Relaxed point defects in Mg2CdSe3 (Cc)

Each is one defect in a periodic cell, named by the atoms that it adds and removes. Nearby atoms may have rearranged, and its site needn't be the most stable one. Unless it was free, the lattice is the bulk crystal's, which may come from another functional.

One Se vacancy (Cd8Mg16Se23, charge +2), relaxed in r2SCAN:
47
Lattice="-6.1147 -6.37 6.9552 6.1147 -6.37 -6.9552 8.5948 -6.37 6.9158" pbc="T T T"
Mg 8.632 -9.582 -3.454
Mg 4.856 -7.386 -3.515
Se 3.645 -9.498 -2.64
Se 7.28 -7.543 -2.642
Se 3.712 -5.312 -2.549
Mg 3.994 -9.052 -0.218
Mg 7.408 -11.683 -0.05
Mg 3.616 -5.325 0.022
Cd 7.369 -7.467 0.053
Se 6.079 -5.242 0.75
Se 9.817 -11.616 0.792
Se 6.122 -9.668 0.908
Se 2.474 -7.447 0.918
Se 2.389 -3.255 0.926
Cd 9.81 -11.655 3.438
Mg -1.237 -9.616 3.444
Cd 6.132 -5.285 3.388
Mg 6.117 -13.818 3.485
Mg 6.138 -9.552 3.483
Mg 2.506 -7.42 3.489
Cd -1.143 -5.282 3.474
Cd 2.415 -11.673 4.147
Se 8.561 -13.847 4.236
Se -2.459 -7.476 4.231
Se 8.554 -9.497 4.325
Se 4.921 -7.471 4.29
Se 4.91 -15.872 4.369
Se 4.984 -11.681 4.374
Se 1.162 -9.432 4.392
Se 1.328 -5.316 4.36
Mg 7.964 -18.075 6.663
Cd -2.126 -7.975 6.727
Mg 4.896 -15.871 6.94
Cd 8.583 -13.796 6.859
Mg 8.597 -9.55 6.867
Cd 4.866 -7.485 6.95
Mg 4.977 -11.684 6.962
Mg 1.269 -9.512 6.99
Se 7.392 -11.62 7.749
Se 7.339 -15.957 7.804
Se 3.756 -13.769 7.827
Se 3.668 -9.659 7.824
Se 7.416 -7.468 7.808
Se 0.099 -7.39 7.867
Mg 3.671 -13.83 10.385
Mg 3.692 -9.542 10.383
Se 2.553 -11.681 11.242

One Se vacancy (Cd8Mg16Se23, charge -2), relaxed in r2SCAN:
47
Lattice="-6.1147 -6.37 6.9552 6.1147 -6.37 -6.9552 8.5948 -6.37 6.9158" pbc="T T T"
Mg 8.565 -9.512 -3.507
Mg 4.953 -7.53 -3.387
Se 7.448 -7.289 -2.867
Se 3.753 -5.371 -2.586
Se 3.631 -9.565 -2.373
Cd 7.446 -7.402 -0.228
Mg 7.282 -11.708 0.025
Mg 3.707 -5.319 -0.005
Mg 0.049 -3.228 0.043
Mg 0.373 -12.001 0.056
Cd -0.023 -7.508 0.063
Mg 3.63 -9.624 0.325
Se 9.774 -11.637 0.812
Se 6.155 -5.273 0.802
Se 6.182 -9.528 0.854
Se 2.493 -7.37 0.931
Se 2.436 -3.343 0.901
Cd 2.713 -11.098 2.551
Mg 6.09 -13.745 3.418
Mg 6.149 -9.592 3.446
Mg 9.847 -15.969 3.504
Cd 9.824 -11.68 3.49
Mg -1.13 -9.624 3.459
Mg 2.409 -7.421 3.508
Cd 6.158 -5.297 3.467
Cd -1.249 -5.359 3.55
Se 8.545 -13.882 4.286
Se 4.946 -11.657 4.346
Se -2.437 -7.591 4.262
Se 4.889 -7.492 4.295
Se 4.904 -15.863 4.364
Se 1.219 -9.473 4.429
Se 8.573 -9.491 4.36
Se 1.293 -5.262 4.401
Mg 5.048 -15.984 6.936
Mg 4.876 -11.677 6.893
Mg 1.114 -9.414 6.982
Cd 4.906 -7.487 6.964
Cd -3.266 -7.036 7.007
Se 7.518 -16.214 7.774
Se 3.812 -13.861 7.786
Se 7.309 -11.655 7.775
Se -0.186 -7.344 7.819
Se 3.597 -9.627 7.874
Se 7.39 -7.535 7.888
Mg 3.758 -13.823 10.373
Se 2.56 -11.728 11.31

One Se vacancy (Cd8Mg16Se23, charge -1, atomic moments summing to 0.4 μB), relaxed in r2SCAN:
47
Lattice="-6.1147 -6.37 6.9552 6.1147 -6.37 -6.9552 8.5948 -6.37 6.9158" pbc="T T T"
Mg 8.568 -9.523 -3.5
Mg 4.943 -7.49 -3.383
Se 7.445 -7.3 -2.836
Se 3.743 -5.345 -2.563
Se 3.629 -9.543 -2.401
Cd 7.415 -7.401 -0.177
Mg 7.307 -11.706 -0.005
Cd -0.027 -7.498 0.045
Mg 3.696 -5.293 0.016
Mg 0.026 -3.237 0.038
Mg 0.281 -11.904 0.106
Mg 3.632 -9.611 0.253
Se 9.779 -11.636 0.808
Se 6.152 -5.257 0.82
Se 6.144 -9.566 0.85
Se 2.496 -7.393 0.919
Se 2.428 -3.263 0.895
Cd 2.597 -11.421 2.6
Mg 6.106 -13.766 3.395
Mg 6.151 -9.59 3.441
Cd 9.822 -11.68 3.484
Mg -1.167 -9.58 3.515
Mg 2.428 -7.426 3.496
Cd -1.261 -5.338 3.524
Cd 6.184 -5.292 3.494
Se 8.545 -13.882 4.277
Se 4.894 -11.67 4.259
Se 1.256 -9.54 4.326
Se 4.902 -7.489 4.288
Se 4.905 -15.859 4.356
Se 8.563 -9.497 4.36
Se -2.466 -7.524 4.381
Se 1.285 -5.278 4.371
Mg 4.847 -11.685 6.843
Mg 5.02 -15.968 6.93
Mg 1.165 -9.465 6.907
Cd 4.929 -7.47 6.955
Cd -2.973 -7.019 7.145
Se 7.474 -16.157 7.823
Se 3.792 -13.848 7.802
Se 7.282 -11.661 7.752
Se 3.618 -9.624 7.846
Se -0.134 -7.376 7.78
Se 7.428 -7.508 7.89
Mg 3.746 -13.825 10.39
Mg 3.729 -9.594 10.439
Se 2.595 -11.721 11.373

One Mg vacancy (Cd8Mg15Se24, charge -2), relaxed in r2SCAN:
47
Lattice="-6.1147 -6.37 6.9552 6.1147 -6.37 -6.9552 8.5948 -6.37 6.9158" pbc="T T T"
Mg 4.884 -7.433 -3.562
Se 7.33 -7.478 -2.666
Se 3.639 -9.469 -2.57
Se 3.73 -5.313 -2.578
Mg 7.36 -11.688 -0.011
Mg 3.644 -9.601 0.026
Cd 7.361 -7.44 -0.013
Mg 3.649 -5.315 -0.015
Mg -0.032 -3.068 0.042
Se 2.32 -11.602 0.772
Se 9.786 -11.629 0.788
Se 6.089 -5.249 0.811
Se 6.102 -9.623 0.886
Se 2.499 -7.428 0.89
Se 2.426 -3.243 0.889
Cd 2.471 -11.648 3.353
Mg -1.223 -9.57 3.386
Mg 6.152 -13.809 3.469
Cd 9.807 -11.658 3.457
Mg 6.149 -9.562 3.473
Mg 2.458 -7.433 3.46
Cd -1.265 -5.287 3.481
Cd 6.264 -5.297 3.508
Mg 2.469 -3.194 3.463
Se 8.581 -13.867 4.285
Se 8.567 -9.474 4.347
Se -2.461 -7.505 4.315
Se 4.885 -7.482 4.29
Se 4.883 -15.867 4.354
Se 4.976 -11.686 4.364
Se 1.199 -9.488 4.361
Se 1.279 -5.31 4.363
Mg 4.923 -11.686 6.944
Mg 1.246 -9.547 6.927
Mg 5.017 -15.922 6.96
Cd 8.511 -13.93 6.991
Cd 5.037 -7.469 6.993
Cd -2.488 -7.339 7.004
Se 7.368 -11.607 7.731
Se 7.376 -16.102 7.797
Se 3.762 -13.814 7.821
Se 3.656 -9.625 7.822
Se 0.078 -7.435 7.842
Se 7.478 -7.337 7.806
Mg 3.672 -13.721 10.417
Mg 3.673 -9.651 10.424
Se 2.561 -11.687 11.375

One Mg vacancy (Cd8Mg15Se24, charge -1, atomic moments summing to 0.6 μB), relaxed in r2SCAN:
47
Lattice="-6.1147 -6.37 6.9552 6.1147 -6.37 -6.9552 8.5948 -6.37 6.9158" pbc="T T T"
Mg 4.886 -7.403 -3.588
Se 7.32 -7.485 -2.673
Se 3.661 -9.452 -2.599
Se 3.742 -5.311 -2.566
Mg 7.361 -11.687 -0.015
Mg 3.657 -9.526 -0.022
Cd 7.357 -7.449 -0.011
Mg 3.662 -5.311 0.004
Se 2.378 -11.598 0.735
Se 9.791 -11.634 0.804
Se 6.088 -9.63 0.88
Se 2.493 -7.415 0.9
Se 6.111 -5.257 0.861
Se 2.418 -3.247 0.895
Cd 2.407 -11.651 3.384
Mg -1.215 -9.589 3.372
Mg 9.822 -15.935 3.484
Mg 6.137 -13.801 3.468
Cd 9.822 -11.66 3.469
Mg 6.14 -9.569 3.464
Mg 2.456 -7.427 3.469
Cd -1.251 -5.284 3.466
Mg 2.473 -3.202 3.467
Cd 6.195 -5.303 3.566
Se 8.563 -13.847 4.301
Se 4.927 -11.683 4.337
Se -2.439 -7.513 4.292
Se 4.883 -7.498 4.318
Se 4.885 -15.858 4.377
Se 1.193 -9.487 4.365
Se 8.552 -9.491 4.351
Se 1.279 -5.309 4.364
Mg 4.9 -11.685 6.936
Mg 1.236 -9.541 6.943
Mg 5.027 -15.933 6.981
Cd 8.506 -13.916 7.005
Mg 8.558 -9.453 6.954
Cd 5.031 -7.471 7.021
Cd -2.48 -7.406 6.96
Se 7.344 -11.606 7.721
Se 7.415 -16.129 7.775
Se 3.757 -13.818 7.83
Se 3.646 -9.627 7.846
Se 0.058 -7.424 7.842
Se 7.504 -7.308 7.766
Mg 3.71 -13.803 10.42
Se 2.598 -11.69 11.315

One Cd vacancy (Cd7Mg16Se24, charge -2), relaxed in r2SCAN:
47
Lattice="-6.1147 -6.37 6.9552 6.1147 -6.37 -6.9552 8.5948 -6.37 6.9158" pbc="T T T"
Mg 4.864 -7.423 -3.474
Se 7.32 -7.494 -2.659
Se 3.646 -9.499 -2.579
Se 3.728 -5.299 -2.573
Mg 7.359 -11.698 -0.031
Mg 3.642 -9.455 0.022
Cd 7.353 -7.451 0.015
Mg 3.629 -5.4 0.02
Se 2.427 -11.613 0.814
Se 9.788 -11.6 0.8
Se 6.105 -5.236 0.811
Se 6.099 -9.642 0.884
Se 2.445 -7.43 0.87
Se 2.415 -3.267 0.893
Cd -1.239 -5.279 3.335
Mg -1.228 -9.583 3.372
Mg 2.459 -7.427 3.368
Mg 9.783 -15.857 3.483
Mg 6.23 -13.799 3.487
Cd 9.755 -11.778 3.497
Cd 2.453 -11.64 3.474
Mg 6.156 -9.582 3.469
Cd 6.143 -5.282 3.486
Mg 2.461 -3.224 3.466
Se 8.57 -9.49 4.346
Se -2.455 -7.489 4.302
Se 4.888 -7.496 4.3
Se 4.873 -15.844 4.357
Se 8.556 -13.879 4.411
Se 4.963 -11.689 4.358
Se 1.194 -9.473 4.367
Se 1.278 -5.325 4.361
Mg 1.257 -9.527 6.934
Mg 8.537 -17.965 6.957
Mg 5.025 -15.902 6.966
Mg 5.015 -11.682 6.966
Mg 8.543 -9.629 6.952
Cd -2.469 -7.457 6.955
Cd 4.927 -7.445 6.976
Se 7.417 -11.75 7.67
Se 7.387 -15.904 7.783
Se 3.749 -13.794 7.831
Se 3.668 -9.639 7.835
Se 0.06 -7.429 7.844
Se 7.455 -7.431 7.819
Mg 3.704 -13.798 10.41
Se 2.542 -11.679 11.309

One Cd vacancy (Cd7Mg16Se24, charge -1, atomic moments summing to 0.6 μB), relaxed in r2SCAN:
47
Lattice="-6.1147 -6.37 6.9552 6.1147 -6.37 -6.9552 8.5948 -6.37 6.9158" pbc="T T T"
Mg 4.874 -7.423 -3.485
Se 7.318 -7.492 -2.66
Se 3.661 -9.508 -2.596
Se 3.743 -5.286 -2.598
Mg 7.346 -11.69 -0.018
Mg 3.653 -9.5 -0.004
Cd 7.361 -7.453 0.009
Mg 3.638 -5.35 -0.009
Se 2.431 -11.624 0.817
Se 9.779 -11.616 0.83
Se 2.474 -7.427 0.849
Se 6.098 -5.248 0.81
Se 6.092 -9.631 0.885
Se 2.419 -3.254 0.893
Cd -1.221 -5.298 3.337
Mg -1.203 -9.553 3.372
Mg 2.423 -7.423 3.386
Mg 9.814 -15.93 3.503
Mg 6.14 -13.795 3.522
Cd 9.79 -11.695 3.518
Cd 2.447 -11.649 3.477
Mg 6.141 -9.574 3.464
Cd 6.131 -5.289 3.478
Mg 2.455 -3.217 3.466
Se -2.445 -7.484 4.304
Se 4.861 -7.492 4.283
Se 4.861 -15.864 4.376
Se 8.558 -13.866 4.351
Se 4.953 -11.67 4.378
Se 1.196 -9.476 4.371
Se 8.554 -9.478 4.353
Se 1.275 -5.32 4.367
Mg 8.554 -18.004 6.946
Mg 1.253 -9.539 6.944
Mg 5.002 -15.902 6.973
Mg 5.007 -11.682 6.978
Mg 8.558 -9.606 6.951
Cd -2.443 -7.454 6.966
Cd 4.913 -7.452 6.959
Se 7.44 -11.754 7.647
Se 7.399 -15.917 7.753
Se 3.755 -13.794 7.838
Se 7.435 -7.434 7.813
Se 3.665 -9.631 7.861
Se 0.083 -7.433 7.88
Mg 3.71 -13.802 10.412
Se 2.529 -11.698 11.31

One interstitial Se atom (Cd8Mg16Se25, charge -2), loosely relaxed in r2SCAN:
49
Lattice="-6.1147 -6.37 6.9552 6.1147 -6.37 -6.9552 8.5948 -6.37 6.9158" pbc="T T T"
Se 7.175 -7.571 -5.236
Mg 5.059 -7.461 -3.827
Mg 8.45 -9.316 -3.706
Se 3.823 -5.418 -2.781
Se 3.703 -9.405 -2.73
Se 7.357 -7.425 -2.126
Mg 3.861 -9.38 -0.158
Mg 3.93 -5.584 -0.223
Mg 7.241 -11.59 -0.088
Mg 0.113 -2.991 0.116
Mg 0.086 -11.987 0.164
Cd 7.61 -7.436 0.401
Se 2.723 -3.635 0.646
Se 2.677 -11.38 0.674
Se 9.625 -11.487 0.797
Se 2.488 -7.452 0.773
Se 6.178 -5.285 0.949
Se 6.135 -9.566 1.003
Mg 2.346 -7.365 3.33
Mg 6.138 -13.766 3.415
Cd 2.385 -11.788 3.39
Mg -1.213 -9.585 3.411
Cd -1.232 -5.286 3.444
Cd 9.845 -11.622 3.467
Mg 6.127 -9.549 3.561
Cd 6.103 -5.229 3.604
Se 8.574 -13.855 4.223
Se 4.743 -7.459 4.151
Se 4.802 -15.77 4.329
Se 1.198 -9.483 4.299
Se -2.39 -7.498 4.345
Se 1.292 -5.192 4.284
Se 4.95 -11.682 4.363
Se 8.583 -9.464 4.397
Cd 4.37 -7.427 6.789
Mg 4.972 -15.928 6.897
Cd 8.549 -13.849 6.89
Mg 4.97 -11.632 6.927
Mg 1.137 -9.58 6.888
Cd -2.513 -7.515 7.06
Se 6.803 -7.463 7.464
Se 7.42 -11.569 7.698
Se 7.401 -16.101 7.754
Se 3.507 -9.721 7.831
Se 0.097 -7.4 7.799
Se 4.034 -13.787 7.986
Mg 3.717 -9.598 10.408
Mg 3.763 -13.781 10.52
Se 2.547 -11.689 11.391

One interstitial Se atom (Cd8Mg16Se25, charge -1, atomic moments summing to 0.7 μB), loosely relaxed in r2SCAN:
49
Lattice="-6.1147 -6.37 6.9552 6.1147 -6.37 -6.9552 8.5948 -6.37 6.9158" pbc="T T T"
Se 6.805 -7.58 -5.332
Mg 4.933 -7.445 -3.688
Mg 8.482 -9.394 -3.646
Se 3.678 -9.445 -2.666
Se 3.789 -5.367 -2.711
Se 7.42 -7.419 -2.278
Mg 7.269 -11.586 -0.073
Mg 3.828 -9.431 -0.088
Mg 3.889 -5.513 -0.145
Mg 0.108 -3.102 0.025
Mg 0.055 -11.894 0.095
Cd 7.636 -7.444 0.282
Se 2.719 -3.505 0.739
Se 2.646 -11.469 0.761
Se 9.661 -11.491 0.795
Se 2.5 -7.442 0.798
Se 6.194 -5.316 0.905
Se 6.152 -9.545 0.962
Mg 6.15 -13.775 3.425
Mg -1.198 -9.577 3.424
Mg 2.37 -7.369 3.351
Cd 2.452 -11.696 3.452
Cd 9.83 -11.643 3.457
Mg 6.15 -9.541 3.529
Cd -1.213 -5.284 3.453
Cd 6.119 -5.242 3.566
Se 8.582 -13.862 4.233
Se 4.772 -7.464 4.177
Se 4.833 -15.792 4.323
Se 1.206 -9.463 4.327
Se -2.387 -7.49 4.339
Se 1.3 -5.215 4.306
Se 4.997 -11.67 4.363
Se 8.597 -9.465 4.355
Cd 4.27 -7.448 6.784
Mg 5 -15.928 6.885
Cd 8.574 -13.853 6.892
Mg 4.994 -11.643 6.921
Mg 1.153 -9.589 6.905
Cd -2.422 -7.476 7.023
Se 6.788 -7.454 7.392
Se 7.429 -11.592 7.712
Se 7.41 -16.082 7.773
Se 3.53 -9.739 7.838
Se 0.141 -7.399 7.809
Se 4.029 -13.794 7.954
Mg 3.713 -9.598 10.412
Mg 3.773 -13.778 10.491
Se 2.554 -11.693 11.36

One interstitial Mg atom (Cd8Mg17Se24, charge +2), relaxed in r2SCAN:
49
Lattice="-6.1147 -6.37 6.9552 6.1147 -6.37 -6.9552 8.5948 -6.37 6.9158" pbc="T T T"
Mg 7.394 -7.401 -5.233
Mg 4.75 -7.427 -3.399
Se 7.319 -7.489 -2.711
Se 3.61 -9.528 -2.571
Se 3.696 -5.274 -2.573
Mg 7.393 -11.685 -0.025
Mg 3.677 -9.503 -0.022
Mg 3.664 -5.338 -0.027
Cd 7.318 -7.441 0.141
Se 2.394 -11.689 0.828
Se 9.82 -11.606 0.784
Se 6.076 -9.652 0.835
Se 6.081 -5.216 0.768
Se 2.503 -7.422 0.884
Se 2.385 -3.17 0.904
Mg 6.15 -13.81 3.45
Cd 9.788 -11.677 3.436
Mg -1.207 -9.585 3.444
Mg 6.152 -9.581 3.408
Mg 2.481 -7.427 3.446
Cd 6.13 -5.283 3.429
Cd -1.209 -5.284 3.46
Cd 2.537 -11.514 3.615
Mg 2.521 -3.326 3.575
Se -2.469 -7.493 4.214
Se 4.919 -7.496 4.236
Se 4.91 -15.859 4.344
Se 8.574 -13.869 4.252
Se 5.019 -11.686 4.341
Se 8.559 -9.479 4.268
Se 1.183 -9.438 4.367
Se 1.277 -5.362 4.371
Mg 8.504 -17.932 6.765
Mg 8.514 -9.645 6.783
Cd -2.225 -7.44 6.787
Mg 4.933 -15.894 6.907
Cd 8.596 -13.821 6.893
Mg 4.921 -11.698 6.904
Mg 1.288 -9.537 6.931
Cd 4.779 -7.449 6.854
Se 7.338 -11.65 7.733
Se 7.331 -15.965 7.804
Se 3.733 -13.798 7.773
Se 3.696 -9.638 7.803
Se 0.139 -7.428 7.845
Se 7.477 -7.417 7.813
Mg 3.69 -13.797 10.34
Mg 3.695 -9.566 10.366
Se 2.53 -11.687 11.213

Se in place of one Mg atom (Cd8Mg15Se25, charge +2), relaxed in r2SCAN:
48
Lattice="-6.1147 -6.37 6.9552 6.1147 -6.37 -6.9552 8.5948 -6.37 6.9158" pbc="T T T"
Mg 4.914 -7.389 -3.385
Se 3.664 -9.486 -2.619
Se 7.333 -7.511 -2.645
Se 3.702 -5.313 -2.557
Mg 10.963 -9.57 -0.065
Mg 3.7 -9.457 -0.069
Se 0.023 -11.677 0.004
Mg 7.334 -11.683 -0.03
Cd 7.35 -7.491 0.021
Cd 0.078 -7.335 -0.038
Mg 3.706 -5.321 0.013
Mg 0.06 -3.232 -0.038
Se 2.43 -11.645 0.839
Se 9.762 -11.619 0.824
Se 6.149 -5.258 0.809
Se 6.059 -9.652 0.878
Se 2.522 -7.425 0.905
Se 2.423 -3.276 0.903
Mg 9.867 -15.852 3.435
Mg 6.106 -13.784 3.44
Mg 6.128 -9.587 3.441
Cd 6.008 -5.284 3.438
Cd 9.788 -11.654 3.477
Mg 2.459 -7.416 3.471
Cd -1.168 -5.29 3.487
Mg 2.472 -3.212 3.473
Cd 2.426 -11.658 3.637
Mg -1.189 -9.611 3.587
Se 8.537 -13.856 4.263
Se 4.955 -11.68 4.345
Se 8.532 -9.483 4.342
Se -2.449 -7.489 4.257
Se 4.893 -7.506 4.277
Se 4.881 -15.839 4.353
Se 1.213 -9.461 4.39
Se 1.314 -5.312 4.369
Mg 4.903 -11.701 6.912
Cd -2.399 -7.577 6.892
Cd 4.787 -7.435 6.896
Mg 1.253 -9.519 6.965
Se 7.33 -11.61 7.747
Se 7.364 -15.977 7.833
Se 3.766 -13.818 7.833
Se 3.677 -9.639 7.845
Se 0.051 -7.414 7.835
Se 7.403 -7.423 7.823
Mg 3.725 -13.878 10.385
Se 2.519 -11.67 11.244

Se in place of one Mg atom (Cd8Mg15Se25, charge -2), relaxed in r2SCAN:
48
Lattice="-6.1147 -6.37 6.9552 6.1147 -6.37 -6.9552 8.5948 -6.37 6.9158" pbc="T T T"
Mg 5.002 -7.214 -3.414
Se 7.474 -7.579 -2.697
Se 3.79 -9.463 -2.588
Se 2.825 -6.005 -2.512
Se 4.922 -4.724 -2.547
Mg 3.816 -5.28 -0.19
Mg 7.298 -11.681 -0.126
Mg 3.689 -9.5 -0.017
Cd 0.023 -7.485 0.005
Cd 7.405 -7.428 -0.049
Mg 0.044 -3.109 -0.004
Mg 0.015 -11.55 0.054
Se 9.734 -11.527 0.643
Se 2.485 -11.608 0.825
Se 2.484 -3.263 0.794
Se 6.121 -9.604 0.869
Se 2.576 -7.383 0.915
Se 6.197 -5.268 0.912
Cd 9.32 -11.456 3.23
Mg 6.054 -13.828 3.374
Mg 6.061 -9.479 3.441
Mg 2.505 -3.299 3.364
Mg 9.939 -15.814 3.5
Cd 2.495 -11.654 3.503
Mg 2.442 -7.461 3.468
Cd -1.316 -5.37 3.471
Cd 6.274 -5.279 3.544
Se 8.437 -13.854 4.216
Se -2.4 -7.599 4.181
Se 4.879 -15.884 4.316
Se 5.042 -11.665 4.334
Se 8.446 -9.256 4.33
Se 4.881 -7.407 4.337
Se 1.254 -5.33 4.282
Se 1.359 -9.519 4.434
Cd -2.459 -7.416 6.759
Mg 5.046 -15.83 6.897
Mg 4.982 -11.637 6.911
Mg 1.313 -9.555 6.948
Cd 4.964 -7.394 7.015
Se 7.409 -11.572 7.699
Se 7.361 -15.931 7.833
Se 3.798 -13.744 7.798
Se 0.063 -7.427 7.772
Se 7.486 -7.355 7.849
Se 3.738 -9.589 7.881
Mg 3.816 -13.686 10.388
Se 2.663 -11.591 11.341

Se in place of one Mg atom (Cd8Mg15Se25, charge -4), loosely relaxed in r2SCAN:
48
Lattice="-6.1147 -6.37 6.9552 6.1147 -6.37 -6.9552 8.5948 -6.37 6.9158" pbc="T T T"
Mg 4.662 -7.029 -3.589
Mg 8.5 -9.444 -3.388
Se 3.726 -9.568 -2.808
Se 7.221 -7.306 -2.689
Se 3.193 -6.53 -1.516
Cd 0.605 -7.142 -0.405
Mg 3.594 -8.977 -0.209
Mg 7.127 -11.592 -0.054
Mg 0.129 -3.199 -0.101
Cd 7.426 -7.372 -0.03
Mg 0.01 -11.503 0.095
Se 9.586 -11.64 0.443
Mg 3.7 -5.365 0.594
Se 2.513 -11.359 0.791
Se 6.011 -9.463 0.85
Se 2.476 -3.127 0.987
Se 2.528 -7.417 1.577
Se 12.407 -11.047 2.51
Cd 10.021 -11.674 3.204
Mg 6.053 -13.823 3.427
Mg 6.163 -9.543 3.432
Cd -1.324 -5.467 3.351
Cd 2.379 -11.406 3.47
Cd 6.173 -5.221 3.681
Se 8.542 -13.804 3.839
Mg 2.412 -7.434 4.03
Se 8.608 -9.547 4.232
Se 4.952 -11.655 4.308
Se -2.425 -7.632 4.258
Se 4.987 -7.495 4.429
Se 1.152 -5.191 4.373
Se 4.821 -15.818 4.471
Se 1.073 -9.47 4.594
Cd -2.555 -7.245 6.815
Mg 5.028 -11.75 6.88
Mg 1.296 -9.484 7.06
Cd 5.04 -7.395 7.098
Se 7.761 -15.545 7.176
Mg 5.293 -16.101 7.284
Se 7.486 -11.642 7.58
Se 7.627 -7.469 7.696
Se 3.847 -13.863 7.796
Se 3.771 -9.681 7.803
Se -0.047 -7.378 7.819
Se 0.11 -11.576 7.974
Mg 3.791 -13.821 10.387
Mg 3.745 -9.595 10.392
Se 2.616 -11.728 11.312

Se in place of one Mg atom (Cd8Mg15Se25, charge +1, atomic moments summing to 0.6 μB), relaxed in r2SCAN:
48
Lattice="-6.1147 -6.37 6.9552 6.1147 -6.37 -6.9552 8.5948 -6.37 6.9158" pbc="T T T"
Mg 4.89 -7.41 -3.48
Se 7.312 -7.521 -2.651
Se 3.643 -9.48 -2.592
Se 3.702 -5.335 -2.55
Se 0.29 -11.256 -0.199
Mg 7.331 -11.701 -0.018
Mg 10.952 -9.581 -0.046
Mg 3.723 -9.469 -0.038
Cd 7.343 -7.472 0.009
Cd -0.004 -7.369 0.018
Mg 3.665 -5.348 0.014
Mg 0 -3.141 0.002
Se 2.564 -11.649 0.849
Se 9.752 -11.644 0.826
Se 6.109 -5.262 0.809
Se 6.095 -9.642 0.89
Se 2.488 -7.448 0.914
Se 2.398 -3.299 0.909
Mg 9.856 -15.883 3.403
Mg 6.122 -13.809 3.457
Cd 9.788 -11.676 3.483
Mg 6.132 -9.587 3.455
Mg 2.444 -7.432 3.48
Cd -1.206 -5.278 3.49
Cd 6.014 -5.318 3.451
Mg 2.458 -3.222 3.477
Cd 2.431 -11.688 3.601
Mg -1.211 -9.619 3.575
Se 8.546 -13.881 4.291
Se 4.962 -11.698 4.349
Se -2.452 -7.496 4.289
Se 4.872 -7.523 4.297
Se 4.872 -15.862 4.357
Se 1.203 -9.492 4.382
Se 8.537 -9.504 4.353
Se 1.289 -5.324 4.376
Mg 4.903 -11.694 6.922
Cd -2.403 -7.604 6.924
Mg 1.249 -9.542 6.958
Cd 4.915 -7.441 6.952
Se 3.75 -13.814 7.82
Se 7.323 -11.577 7.754
Se 3.666 -9.629 7.811
Se 0.062 -7.441 7.847
Se 7.419 -7.406 7.822
Se 7.267 -15.9 7.889
Mg 3.733 -13.91 10.375
Se 2.537 -11.7 11.138

Se in place of one Mg atom (Cd8Mg15Se25, charge -1, atomic moments summing to 0.6 μB), relaxed in r2SCAN:
48
Lattice="-6.1147 -6.37 6.9552 6.1147 -6.37 -6.9552 8.5948 -6.37 6.9158" pbc="T T T"
Mg 4.878 -7.452 -3.523
Se 7.314 -7.441 -2.678
Se 3.688 -9.538 -2.582
Se 3.354 -5.644 -2.533
Mg 7.315 -11.693 -0.086
Mg 3.74 -5.225 -0.057
Mg 3.666 -9.49 -0.006
Cd 7.363 -7.461 -0.008
Se 9.753 -11.595 0.686
Se 2.425 -11.586 0.807
Se 6.09 -9.632 0.866
Se 2.52 -7.363 0.861
Se 6.141 -5.283 0.879
Se 2.42 -3.209 0.853
Cd 9.554 -11.628 3.307
Mg 6.124 -13.835 3.404
Cd 2.517 -11.648 3.45
Mg 6.106 -9.551 3.437
Mg 2.509 -7.295 3.396
Cd -1.27 -5.383 3.436
Mg 2.435 -3.162 3.418
Mg 9.867 -15.951 3.476
Cd 6.219 -5.286 3.531
Se 8.537 -13.894 4.228
Se -2.423 -7.592 4.235
Se 4.849 -15.865 4.293
Se 5.03 -11.708 4.338
Se 8.513 -9.43 4.313
Se 4.917 -7.456 4.295
Se 1.259 -5.259 4.311
Se -0.889 -10.262 4.434
Se 1.621 -9.399 4.497
Cd -2.473 -7.399 6.84
Mg 8.557 -17.975 6.932
Mg 5.003 -15.889 6.867
Cd 8.562 -13.898 6.92
Mg 4.929 -11.684 6.911
Mg 8.6 -9.529 6.892
Mg 1.239 -9.557 6.988
Cd 4.891 -7.474 6.964
Se 7.364 -11.617 7.693
Se 7.317 -15.985 7.796
Se 3.762 -13.804 7.784
Se 0.045 -7.421 7.797
Se 7.426 -7.416 7.788
Se 3.685 -9.65 7.877
Mg 3.764 -13.811 10.358
Se 2.612 -11.71 11.312

Se in place of one Mg atom (Cd8Mg15Se25, charge -3, atomic moments summing to 0.7 μB), loosely relaxed in r2SCAN:
48
Lattice="-6.1147 -6.37 6.9552 6.1147 -6.37 -6.9552 8.5948 -6.37 6.9158" pbc="T T T"
Se 3.968 -4.532 -4.157
Mg 4.766 -6.984 -3.578
Mg 8.5 -9.447 -3.397
Se 3.735 -9.475 -2.754
Se 7.259 -7.311 -2.683
Se 3.155 -6.28 -1.704
Mg 3.652 -9.205 -0.164
Cd 0.358 -7.28 -0.238
Mg 7.208 -11.646 -0.06
Mg 0.102 -3.191 -0.073
Mg 0.073 -11.605 -0.02
Cd 7.396 -7.366 -0.029
Mg 11.215 -9.684 0.194
Mg 3.701 -5.266 0.452
Se 9.647 -11.698 0.599
Se 2.515 -11.419 0.796
Se 6.067 -9.519 0.839
Se 2.454 -3.101 0.991
Se 2.54 -7.426 1.339
Cd 10.036 -11.605 3.317
Mg 9.879 -15.914 3.433
Mg 6.174 -9.555 3.421
Cd -1.319 -5.383 3.435
Mg 6.06 -13.83 3.456
Cd 2.408 -11.421 3.488
Cd 6.182 -5.221 3.625
Mg 2.406 -7.462 3.835
Se 8.525 -13.821 4.022
Se 4.968 -11.654 4.321
Se 8.603 -9.504 4.262
Se -2.396 -7.578 4.269
Se 4.956 -7.485 4.333
Se 1.216 -5.223 4.359
Se 4.813 -15.841 4.455
Se 1.084 -9.456 4.514
Cd -2.489 -7.279 6.831
Mg 5.005 -11.739 6.894
Mg 1.299 -9.482 6.988
Cd 5.02 -7.458 6.995
Se 7.585 -15.78 7.392
Se 7.446 -11.625 7.648
Se 7.57 -7.445 7.706
Se 3.812 -13.844 7.806
Se 3.749 -9.672 7.807
Se 0.004 -7.398 7.848
Se 0.09 -11.558 7.924
Mg 3.819 -13.806 10.399
Se 2.628 -11.692 11.263
